Crystal record: Pt3ZnSb2 (Cmcm)

Pt3ZnSb2 was built from Pt3BiSb2 (Cmcm; itself a constructed crystal) by replacing Bi by Zn.

Structure relaxed by r2SCAN in a DFT program. Relaxed separately: the hybrid HSE06, PBEsol and the machine-learned potential MACE-MPA-0.

Computing times, on virtual CPUs of a shared AMD EPYC server
Method | k-points | One run
r2SCAN | 5×5×6 | 86 s on 1 CPU
PBEsol | 5×5×6 | 66 s on 1 CPU
r2SCAN+rVV10+SOC | 5×5×6 | 54 s on 4 CPUs
HSE06 | 5×5×6 | 64 s on 8 CPUs
MACE-MPA-0 | n/a | under 1 s on 1 CPU
One run is the wall time to compute the 12-atom cell from scratch, at fixed geometry with those k-points, plus any analysis of its bands, orbitals and charges, which differs between methods.

HSE06 tends to make a metal's bands too wide and its moments too large, so a GGA is often nearer to measurement. The density of states is a broadened average over interpolated bands, and can be 20% or more from the value at the Fermi level itself.

Method | Formation energy (eV/atom) | Volume per atom (Å³) | Bulk modulus (GPa) | Density of states within 0.4 eV of E_F (states/eV per atom)
r2SCAN | −0.464 | 19.39 | n/a | 0.37
HSE06 | −0.573 | 19.31 | n/a | 0.32
PBEsol | −0.407 | 19.08 | n/a | 0.40
MACE-MPA-0 | −0.427 | 19.79 | 107 | n/a

It has no band gap in r2SCAN, and the states at the Fermi level are mainly Sb p and Pt d. It has none in HSE06 either.

At 0 K, MACE-MPA-0 finds no imaginary vibration at the zone centre.

The crystal is orthorhombic (Cmcm). Its primitive cell in fractional coordinates:
a, b, c = 6.999, 6.999, 5.492 Å; α, β, γ = 90°, 90°, 59.9°
Sb 0.3334 0.9948 0.25
Sb 0.6666 0.0052 0.75
Sb 0.9948 0.3334 0.75
Sb 0.0052 0.6666 0.25
Pt 0 0 0
Pt 0 0 0.5
Pt 0.3373 0.3373 0
Pt 0.6627 0.6627 0
Pt 0.6627 0.6627 0.5
Pt 0.3373 0.3373 0.5
Zn 0.6574 0.3426 0.25
Zn 0.3426 0.6574 0.75